Relaxed structures from a DFT study of the Si vacancy at the Si core of the Frank partial of vacancy type in SiC (P63mc)

They can include metastable forms and reference structures, such as a clean host or a free molecule. Learned potentials proposed many of the starting structures, and made any amorphous part.

The defect in the dipole's cell (C360Si359, charge +1, net moment 1 μB), relaxed in r2SCAN:
719
Lattice="15.9459 -19.0004 0.0069 16.0182 19.0004 0.1043 0 0 12.3107" pbc="T T T"
Si 21.265 -10.881 0.05
C 15.933 -9.076 0.033
C 14.191 -6.494 0.05
C 21.252 -8.991 0.06
Si 19.472 -8.433 0.053
Si 24.796 -8.03 0.078
C 19.479 -6.544 0.075
C 24.794 -6.155 0.084
Si 15.976 -5.933 0.069
Si 21.232 -5.863 0.081
Si 26.512 -5.253 0.081
C 16.025 -4.061 0.103
C 21.25 -3.996 0.101
C 10.706 -3.713 0.066
Si 17.786 -3.44 0.109
Si 12.544 -3.339 0.101
Si 22.985 -3.306 0.078
C 17.865 -1.565 0.14
Si 21.357 -0.907 0.145
C 8.992 2.867 0.12
C 19.491 3.425 0.13
Si 21.239 4.007 0.103
Si 16.031 4.06 0.139
C 10.691 5.609 0.116
Si 7.12 5.75 0.069
C 16.012 5.933 0.113
Si 12.458 6.38 0.116
Si 17.77 6.575 0.099
C 7.128 7.66 0.07
C 12.468 8.26 0.097
Si 10.659 8.69 0.091
Si 15.991 9.083 0.087
C 10.661 10.576 0.078
C 12.689 -1.513 0.181
Si 10.979 -0.871 0.232
Si 16.125 -0.936 0.152
C 16.127 0.93 0.177
Si 14.389 1.552 0.198
Si 19.553 1.558 0.199
C 14.296 3.412 0.155
Si 10.735 3.749 0.152
C 11.047 0.918 0.29
C 21.309 0.93 0.282
Si 9.225 1.025 0.397
Si 6.358 0.23 1.226
C 7.997 -3.322 1.407
Si 4.457 -2.307 1.423
C 4.494 -0.358 1.352
Si 0.784 0.328 1.442
C 16.785 -16.751 1.475
C 18.62 -14.199 1.523
C 13.227 -14.046 1.501
Si 15.029 -13.49 1.517
C 15.037 -11.574 1.545
C 9.729 -11.115 1.512
Si 13.279 -10.834 1.537
C 7.942 -8.399 1.496
Si 11.509 -8.157 1.537
C 6.163 -5.68 1.476
Si 7.968 -5.229 1.461
C 2.627 -2.901 1.454
C 25.046 0.626 1.468
C 6.352 2.287 1.482
C 27.36 2.521 1.547
Si 2.669 2.879 1.473
Si 23.872 3.793 1.498
Si 20.409 -13.515 1.551
C 20.402 -11.584 1.579
Si 18.608 -10.994 1.565
C 18.597 -9.094 1.585
C 13.261 -8.941 1.556
C 23.924 -8.736 1.613
Si 16.828 -8.458 1.578
Si 22.118 -8.296 1.604
C 16.841 -6.568 1.604
C 22.118 -6.422 1.62
C 11.515 -6.274 1.556
Si 18.606 -5.938 1.616
Si 13.334 -5.837 1.591
Si 23.862 -5.684 1.619
C 18.641 -4.063 1.643
C 13.393 -3.987 1.636
C 23.84 -3.851 1.626
Si 15.176 -3.421 1.647
Si 20.389 -3.407 1.643
Si 9.815 -3.014 1.608
Si 25.483 -2.918 1.613
C 29.09 -2.91 1.603
Si 24.178 -1.037 1.602
C 30.866 -0.301 1.571
Si 27.086 0.587 1.564
Si 29.188 3.025 1.577
Si 8.041 3.31 1.633
C 22.076 3.398 1.644
C 8.032 5.223 1.62
C 23.933 5.634 1.561
C 18.642 5.934 1.641
Si 25.751 5.987 1.589
Si 9.778 6.103 1.647
Si 15.125 6.541 1.65
Si 20.415 6.511 1.62
C 9.797 7.989 1.632
Si 7.982 8.382 1.612
C 15.122 8.428 1.63
C 20.419 8.389 1.61
Si 23.995 8.711 1.599
Si 13.326 8.95 1.632
Si 18.655 9.079 1.617
C 13.314 10.853 1.616
C 18.641 10.976 1.605
Si 11.505 11.316 1.618
Si 22.201 11.41 1.597
Si 16.857 11.637 1.608
C 11.485 13.243 1.618
C 16.84 13.559 1.594
Si 13.21 14.104 1.605
Si 18.638 14.174 1.583
Si 14.96 16.761 1.58
C 15.274 -1.555 1.69
C 20.476 -1.544 1.667
Si 13.546 -0.916 1.718
Si 18.717 -0.941 1.678
C 13.572 0.927 1.749
C 18.694 0.926 1.718
Si 16.954 1.565 1.712
C 11.682 3.323 1.703
C 16.896 3.44 1.681
Si 13.411 3.993 1.69
Si 18.637 4.062 1.664
C 13.373 5.846 1.659
C 9.95 -1.181 1.8
Si 11.83 1.508 1.804
Si 22.223 1.581 1.821
C 8.765 -0.069 2.046
C 24.157 1.546 2.294
C 7.284 -0.561 2.612
Si 7.18 -2.513 2.901
Si 3.569 0.307 2.923
C 14.048 -16.683 3.008
Si 15.884 -16.094 3.018
C 15.916 -14.171 3.05
Si 12.361 -13.329 3.043
Si 8.844 -7.859 3.035
C 8.829 -5.959 3.017
Si 5.312 -4.95 3.009
C 5.345 -3.005 2.971
C 1.718 -0.323 2.965
C 3.59 2.239 3.003
Si 5.408 2.91 3.029
C 24.645 2.852 2.952
Si 17.716 -13.554 3.065
C 17.717 -11.635 3.096
C 12.367 -11.411 3.068
Si 15.942 -10.969 3.088
Si 21.266 -10.879 3.126
Si 10.629 -10.587 3.057
C 15.934 -9.075 3.109
C 21.253 -8.986 3.137
C 10.595 -8.694 3.069
Si 14.175 -8.373 3.1
Si 19.473 -8.431 3.13
C 14.191 -6.494 3.127
Si 15.976 -5.933 3.145
Si 10.657 -5.578 3.094
C 10.706 -3.713 3.144
Si 28.133 -2.302 3.143
C 27.968 -0.234 3.127
Si 29.947 0.376 3.114
Si 26.509 3.248 3.073
C 5.386 4.875 3.082
C 26.562 5.183 3.128
Si 7.12 5.751 3.146
Si 23.081 6.301 3.118
C 7.128 7.661 3.147
C 23.08 8.179 3.137
Si 21.324 8.948 3.146
C 21.304 10.838 3.139
C 15.972 10.986 3.15
Si 19.538 11.584 3.14
C 14.144 13.505 3.14
C 19.528 13.505 3.124
Si 15.928 14.193 3.13
C 15.899 16.122 3.113
Si 17.727 16.752 3.095
Si 24.794 -8.024 3.153
C 19.481 -6.54 3.153
C 24.793 -6.144 3.157
Si 21.235 -5.855 3.16
Si 26.503 -5.232 3.162
C 16.025 -4.061 3.18
C 21.252 -3.984 3.18
Si 17.787 -3.441 3.186
Si 12.544 -3.339 3.179
Si 22.986 -3.284 3.167
C 26.454 -3.27 3.168
C 17.868 -1.565 3.218
C 23.121 -1.375 3.155
Si 16.126 -0.937 3.23
Si 21.323 -0.925 3.202
Si 19.525 1.56 3.248
C 8.992 2.867 3.198
C 14.297 3.412 3.234
C 19.492 3.423 3.208
Si 10.735 3.749 3.23
Si 21.241 4.003 3.177
Si 16.032 4.06 3.219
C 10.69 5.61 3.193
C 21.276 5.849 3.166
C 16.011 5.933 3.192
Si 12.457 6.381 3.193
Si 17.77 6.574 3.179
C 12.466 8.262 3.174
C 17.768 8.464 3.16
Si 10.657 8.692 3.168
Si 15.99 9.083 3.165
C 10.658 10.579 3.154
Si 14.173 11.562 3.151
C 12.69 -1.513 3.259
Si 10.979 -0.871 3.31
C 16.132 0.93 3.258
C 21.29 0.913 3.277
Si 14.391 1.551 3.278
C 11.046 0.918 3.368
Si 9.224 1.025 3.475
Si 6.357 0.231 4.303
C 4.494 -0.357 4.428
Si 7.968 -5.229 4.538
C 7.997 -3.322 4.485
C 2.627 -2.901 4.53
Si 4.457 -2.306 4.5
Si 0.797 0.328 4.514
C 16.79 -16.749 4.552
C 18.621 -14.197 4.6
C 13.241 -14.031 4.579
Si 15.038 -13.481 4.592
Si 20.41 -13.515 4.628
C 15.041 -11.568 4.62
C 9.72 -11.136 4.59
Si 18.608 -10.994 4.642
Si 13.279 -10.837 4.61
C 13.261 -8.943 4.629
C 7.943 -8.402 4.573
Si 11.51 -8.158 4.613
C 11.515 -6.275 4.632
C 6.163 -5.68 4.554
C 30.898 -0.299 4.638
C 6.352 2.287 4.559
C 27.412 2.562 4.625
Si 2.671 2.881 4.551
Si 23.894 3.663 4.571
C 23.935 5.544 4.626
C 20.403 -11.584 4.655
C 18.597 -9.094 4.661
C 23.924 -8.736 4.687
Si 16.827 -8.458 4.655
Si 22.12 -8.293 4.681
C 16.84 -6.568 4.681
C 22.122 -6.415 4.697
Si 18.604 -5.938 4.694
Si 13.334 -5.837 4.667
Si 23.87 -5.675 4.695
C 18.639 -4.063 4.721
C 13.393 -3.987 4.713
C 23.851 -3.83 4.706
Si 15.176 -3.421 4.724
Si 20.386 -3.408 4.725
Si 9.815 -3.014 4.686
Si 25.473 -2.857 4.71
C 29.105 -2.917 4.669
Si 27.267 0.623 4.743
Si 29.221 3.049 4.65
Si 8.041 3.311 4.711
C 22.091 3.313 4.723
Si 18.642 4.058 4.748
C 8.031 5.223 4.697
C 13.372 5.845 4.736
C 18.643 5.929 4.72
Si 25.742 5.959 4.666
Si 9.778 6.103 4.724
Si 15.124 6.541 4.728
Si 20.415 6.504 4.703
C 9.797 7.99 4.709
Si 7.982 8.382 4.688
C 15.121 8.428 4.708
C 20.418 8.383 4.688
Si 23.995 8.706 4.675
Si 13.327 8.95 4.709
Si 18.655 9.077 4.695
C 13.315 10.853 4.692
C 18.641 10.975 4.682
Si 11.507 11.315 4.689
Si 22.202 11.409 4.675
Si 16.857 11.636 4.685
C 11.489 13.24 4.682
C 16.84 13.559 4.67
Si 13.216 14.101 4.676
Si 18.639 14.174 4.659
Si 14.973 16.761 4.651
C 15.275 -1.555 4.768
C 20.479 -1.54 4.755
Si 13.547 -0.917 4.796
Si 18.72 -0.944 4.761
Si 24.01 -0.943 4.762
C 13.572 0.926 4.827
C 18.72 0.926 4.798
Si 22.021 1.511 4.826
Si 16.966 1.563 4.793
C 11.682 3.323 4.78
C 16.901 3.438 4.76
Si 13.411 3.993 4.768
C 9.949 -1.181 4.878
Si 11.83 1.508 4.881
C 8.765 -0.069 5.124
C 7.283 -0.561 5.69
Si 25.015 1.018 5.806
C 5.345 -3.005 6.049
Si 7.18 -2.512 5.979
C 1.723 -0.322 6.043
Si 3.571 0.307 6.002
C 14.059 -16.685 6.088
Si 15.888 -16.091 6.098
C 15.919 -14.168 6.126
Si 17.718 -13.552 6.143
Si 12.382 -13.31 6.122
C 12.376 -11.398 6.147
Si 10.63 -10.588 6.131
C 10.595 -8.695 6.143
Si 8.844 -7.859 6.111
C 8.83 -5.958 6.093
Si 5.312 -4.95 6.086
C 3.591 2.24 6.082
Si 5.409 2.91 6.107
C 24.726 2.905 6.068
C 17.718 -11.634 6.173
Si 15.943 -10.969 6.165
Si 21.266 -10.88 6.202
C 15.934 -9.075 6.187
C 21.252 -8.989 6.211
Si 14.175 -8.373 6.176
Si 19.47 -8.435 6.208
Si 24.797 -8.03 6.226
C 14.191 -6.494 6.203
C 19.475 -6.548 6.23
C 24.797 -6.152 6.229
Si 15.976 -5.934 6.223
Si 21.226 -5.87 6.24
Si 10.657 -5.578 6.17
Si 26.513 -5.241 6.223
C 10.706 -3.713 6.221
C 26.482 -3.283 6.222
Si 28.18 -2.318 6.215
C 28.156 -0.264 6.207
Si 30.009 0.362 6.192
Si 26.57 3.31 6.171
C 5.386 4.875 6.16
C 26.593 5.218 6.21
Si 7.12 5.751 6.224
C 21.283 5.827 6.233
Si 23.086 6.284 6.182
C 7.128 7.66 6.224
C 23.081 8.168 6.206
C 17.768 8.463 6.237
Si 10.659 8.69 6.245
Si 21.326 8.945 6.221
Si 15.99 9.082 6.242
C 10.661 10.576 6.229
C 21.306 10.837 6.215
C 15.973 10.985 6.227
Si 14.173 11.56 6.228
Si 19.539 11.584 6.217
C 14.145 13.503 6.215
C 19.527 13.505 6.201
Si 15.929 14.192 6.207
C 15.904 16.122 6.19
Si 17.73 16.753 6.173
C 16.024 -4.062 6.258
C 21.236 -4.006 6.26
Si 17.786 -3.441 6.265
Si 12.545 -3.34 6.256
Si 22.97 -3.337 6.257
C 17.867 -1.565 6.299
C 12.69 -1.513 6.337
C 23.078 -1.474 6.289
Si 21.324 -0.951 6.323
Si 16.127 -0.938 6.308
C 16.136 0.929 6.333
Si 19.56 1.551 6.344
C 8.992 2.867 6.275
C 14.297 3.411 6.31
C 19.503 3.413 6.288
Si 10.735 3.749 6.307
Si 21.258 3.972 6.284
Si 16.033 4.059 6.296
C 10.69 5.609 6.27
C 16.011 5.932 6.268
Si 12.457 6.38 6.271
Si 17.769 6.572 6.257
C 12.467 8.261 6.252
Si 10.979 -0.871 6.387
C 11.046 0.918 6.446
C 21.361 0.893 6.402
Si 14.394 1.551 6.354
Si 9.225 1.025 6.553
Si 6.357 0.231 7.381
C 4.494 -0.357 7.508
C 16.793 -16.75 7.632
C 7.942 -8.401 7.647
C 6.163 -5.68 7.631
Si 7.968 -5.229 7.615
C 7.997 -3.321 7.562
C 2.627 -2.9 7.61
Si 4.457 -2.306 7.579
Si 0.806 0.327 7.6
C 25.362 0.359 7.554
C 6.352 2.288 7.637
Si 2.672 2.881 7.63
C 18.622 -14.197 7.678
C 13.237 -14.042 7.656
Si 15.037 -13.488 7.669
Si 20.41 -13.515 7.706
C 15.041 -11.571 7.698
C 20.403 -11.584 7.733
C 9.727 -11.119 7.669
Si 18.608 -10.995 7.72
Si 13.284 -10.829 7.689
C 18.596 -9.096 7.74
C 13.263 -8.938 7.707
Si 16.827 -8.459 7.734
Si 11.51 -8.157 7.688
C 11.515 -6.274 7.708
Si 13.334 -5.837 7.744
Si 24.216 -1.137 7.746
C 30.923 -0.302 7.728
Si 27.264 0.496 7.715
C 27.384 2.503 7.716
Si 29.205 3.024 7.735
Si 23.901 3.724 7.667
C 23.946 5.588 7.698
Si 25.757 5.983 7.748
Si 23.995 8.707 7.747
C 16.839 13.559 7.749
Si 18.638 14.174 7.738
Si 14.983 16.759 7.733
C 23.925 -8.739 7.765
Si 22.116 -8.306 7.759
C 16.839 -6.569 7.76
C 22.112 -6.438 7.775
Si 18.603 -5.941 7.772
Si 23.861 -5.722 7.777
C 18.636 -4.066 7.8
C 13.393 -3.987 7.791
C 23.837 -3.909 7.783
Si 15.176 -3.421 7.803
Si 20.382 -3.412 7.808
Si 9.815 -3.014 7.763
Si 25.486 -2.988 7.779
C 29.116 -2.929 7.752
C 15.275 -1.555 7.846
Si 18.716 -0.945 7.847
Si 8.041 3.31 7.788
C 22.107 3.33 7.812
C 16.902 3.438 7.835
Si 13.411 3.993 7.845
Si 18.644 4.054 7.827
C 8.031 5.223 7.775
C 13.373 5.844 7.813
C 18.644 5.927 7.794
Si 9.778 6.102 7.802
Si 15.124 6.54 7.805
Si 20.419 6.5 7.775
C 9.798 7.988 7.786
Si 7.983 8.38 7.766
C 15.122 8.427 7.785
C 20.42 8.381 7.761
Si 13.328 8.949 7.787
Si 18.656 9.076 7.771
C 13.317 10.851 7.77
C 18.642 10.974 7.759
Si 11.508 11.311 7.765
Si 22.202 11.41 7.751
Si 16.857 11.636 7.762
C 11.49 13.235 7.756
Si 13.219 14.095 7.755
C 20.464 -1.548 7.851
Si 13.547 -0.917 7.873
C 13.574 0.926 7.903
C 18.723 0.923 7.875
Si 16.971 1.563 7.866
C 11.682 3.323 7.857
C 9.949 -1.181 7.955
Si 11.831 1.508 7.958
Si 22.214 1.491 8.013
C 8.765 -0.069 8.201
C 7.283 -0.561 8.768
Si 24.509 1.245 8.959
C 5.345 -3.005 9.127
Si 7.18 -2.512 9.057
C 1.723 -0.323 9.129
Si 3.57 0.307 9.083
C 14.051 -16.693 9.169
Si 15.883 -16.096 9.176
C 15.917 -14.172 9.205
Si 17.717 -13.554 9.221
Si 12.386 -13.302 9.198
C 12.383 -11.39 9.224
Si 15.942 -10.971 9.244
Si 10.637 -10.578 9.209
C 10.597 -8.687 9.22
Si 8.844 -7.858 9.187
C 8.829 -5.958 9.17
Si 10.657 -5.578 9.247
Si 5.312 -4.95 9.164
C 3.591 2.239 9.161
Si 5.408 2.91 9.186
C 24.717 3.066 9.203
C 5.386 4.875 9.238
C 17.718 -11.636 9.251
Si 21.265 -10.883 9.282
C 15.933 -9.076 9.265
C 21.251 -8.995 9.292
Si 14.175 -8.371 9.255
Si 19.471 -8.436 9.286
Si 24.799 -8.039 9.31
C 14.191 -6.493 9.282
C 19.476 -6.547 9.309
C 24.8 -6.169 9.314
Si 15.976 -5.933 9.301
Si 21.23 -5.869 9.316
Si 26.519 -5.262 9.31
C 16.024 -4.061 9.337
C 21.244 -4.001 9.337
C 10.706 -3.713 9.298
Si 17.785 -3.44 9.344
Si 12.544 -3.34 9.334
Si 22.983 -3.328 9.316
C 26.493 -3.33 9.31
Si 28.167 -2.333 9.29
C 23.145 -1.431 9.304
C 28.102 -0.277 9.263
Si 29.985 0.356 9.265
Si 26.56 3.315 9.255
Si 21.255 3.984 9.345
C 26.606 5.235 9.284
C 10.691 5.609 9.348
Si 7.12 5.75 9.302
C 21.28 5.841 9.31
C 16.012 5.931 9.345
Si 23.081 6.309 9.257
Si 12.458 6.379 9.348
Si 17.771 6.572 9.332
C 7.129 7.66 9.302
C 23.079 8.186 9.281
C 12.469 8.259 9.33
C 17.769 8.463 9.314
Si 10.661 8.688 9.323
Si 21.324 8.95 9.295
Si 15.991 9.082 9.319
C 10.665 10.572 9.307
C 21.304 10.84 9.291
C 15.973 10.985 9.305
Si 14.173 11.559 9.307
Si 19.538 11.585 9.295
C 14.144 13.501 9.297
C 19.527 13.506 9.279
Si 15.928 14.191 9.288
C 15.903 16.121 9.275
Si 17.73 16.752 9.255
C 17.864 -1.564 9.38
C 12.689 -1.513 9.414
Si 16.126 -0.937 9.388
Si 21.351 -0.922 9.386
C 16.139 0.93 9.41
Si 14.396 1.551 9.43
Si 19.552 1.55 9.432
C 8.992 2.867 9.353
C 14.297 3.411 9.387
C 19.499 3.418 9.365
Si 10.735 3.749 9.385
Si 16.033 4.058 9.373
Si 10.979 -0.871 9.464
C 11.046 0.918 9.522
C 21.287 0.91 9.498
Si 9.224 1.025 9.63
Si 6.357 0.231 10.46
C 7.997 -3.322 10.64
C 4.494 -0.357 10.587
C 25.268 0.441 10.577
C 16.785 -16.752 10.711
C 13.235 -14.041 10.733
Si 15.034 -13.489 10.747
C 9.732 -11.107 10.745
C 7.942 -8.397 10.725
C 6.163 -5.679 10.708
Si 7.968 -5.229 10.693
C 2.626 -2.901 10.689
Si 4.457 -2.306 10.658
Si 0.79 0.326 10.68
C 6.352 2.287 10.715
Si 2.669 2.879 10.708
C 18.619 -14.199 10.757
Si 20.409 -13.516 10.785
C 15.041 -11.572 10.776
C 20.402 -11.585 10.812
Si 18.607 -10.996 10.799
Si 13.286 -10.826 10.767
C 18.596 -9.096 10.818
C 13.263 -8.936 10.786
C 23.925 -8.741 10.846
Si 16.827 -8.459 10.812
Si 22.117 -8.304 10.837
Si 11.51 -8.154 10.768
C 16.84 -6.569 10.838
C 11.515 -6.272 10.787
Si 18.605 -5.938 10.85
Si 13.334 -5.837 10.823
Si 9.815 -3.014 10.841
Si 25.49 -2.975 10.848
C 29.103 -2.925 10.836
Si 24.22 -1.11 10.802
C 30.886 -0.304 10.811
Si 27.188 0.528 10.751
C 27.372 2.514 10.791
Si 29.194 3.025 10.811
Si 23.882 3.802 10.751
C 23.936 5.643 10.787
Si 25.758 5.999 10.821
Si 20.416 6.511 10.849
Si 7.983 8.379 10.845
C 20.419 8.389 10.838
Si 23.995 8.714 10.826
Si 18.655 9.079 10.848
C 13.318 10.849 10.849
C 18.64 10.976 10.837
Si 11.509 11.307 10.848
Si 22.201 11.411 10.829
Si 16.856 11.637 10.841
C 11.491 13.226 10.846
C 16.838 13.559 10.829
Si 13.214 14.096 10.837
Si 18.637 14.174 10.816
Si 14.969 16.758 10.814
C 22.115 -6.435 10.852
Si 23.862 -5.71 10.851
C 18.641 -4.063 10.877
C 13.393 -3.987 10.869
C 23.838 -3.89 10.854
Si 15.175 -3.421 10.88
Si 20.389 -3.405 10.882
C 15.272 -1.555 10.924
C 20.485 -1.54 10.918
Si 18.726 -0.938 10.919
Si 8.041 3.31 10.866
C 11.682 3.323 10.935
C 16.898 3.439 10.913
C 22.095 3.364 10.887
Si 13.411 3.993 10.923
Si 18.64 4.058 10.899
C 8.032 5.223 10.853
C 13.373 5.845 10.891
C 18.643 5.932 10.872
Si 9.779 6.102 10.88
Si 15.125 6.54 10.882
C 9.799 7.988 10.865
C 15.123 8.427 10.863
Si 13.329 8.948 10.865
C 9.95 -1.181 11.033
Si 13.545 -0.916 10.951
C 13.572 0.927 10.979
C 18.71 0.928 10.965
Si 11.83 1.508 11.035
Si 16.966 1.564 10.951
Si 22.172 1.521 11.071
C 8.766 -0.069 11.279
C 7.284 -0.561 11.845
Si 24.457 1.299 12.002
Si 7.18 -2.513 12.135
C 14.038 -16.692 12.246
C 8.829 -5.958 12.249
Si 5.312 -4.95 12.242
C 5.345 -3.005 12.205
C 1.715 -0.324 12.205
Si 3.567 0.306 12.16
C 3.589 2.238 12.238
Si 15.876 -16.098 12.253
C 15.912 -14.174 12.284
Si 17.714 -13.556 12.299
Si 12.384 -13.301 12.274
C 17.716 -11.636 12.33
C 12.383 -11.39 12.3
Si 15.94 -10.971 12.322
Si 10.637 -10.577 12.288
C 10.597 -8.687 12.301
Si 14.174 -8.372 12.335
Si 8.843 -7.858 12.267
Si 10.657 -5.578 12.326
C 27.983 -0.262 12.346
Si 29.936 0.363 12.346
Si 5.408 2.91 12.263
C 24.703 3.108 12.257
Si 26.545 3.329 12.321
C 5.385 4.874 12.316
Si 23.075 6.326 12.342
Si 17.725 16.752 12.332
C 26.476 -3.32 12.392
Si 28.137 -2.319 12.369
C 23.148 -1.412 12.376
C 26.603 5.243 12.359
C 21.274 5.858 12.388
C 23.078 8.197 12.365
C 17.769 8.465 12.392
Si 21.322 8.954 12.376
C 21.303 10.842 12.37
C 15.972 10.986 12.384
Si 14.172 11.561 12.386
Si 19.537 11.586 12.373
C 14.141 13.505 12.378
C 19.527 13.506 12.357
Si 15.926 14.193 12.367
C 15.896 16.122 12.353
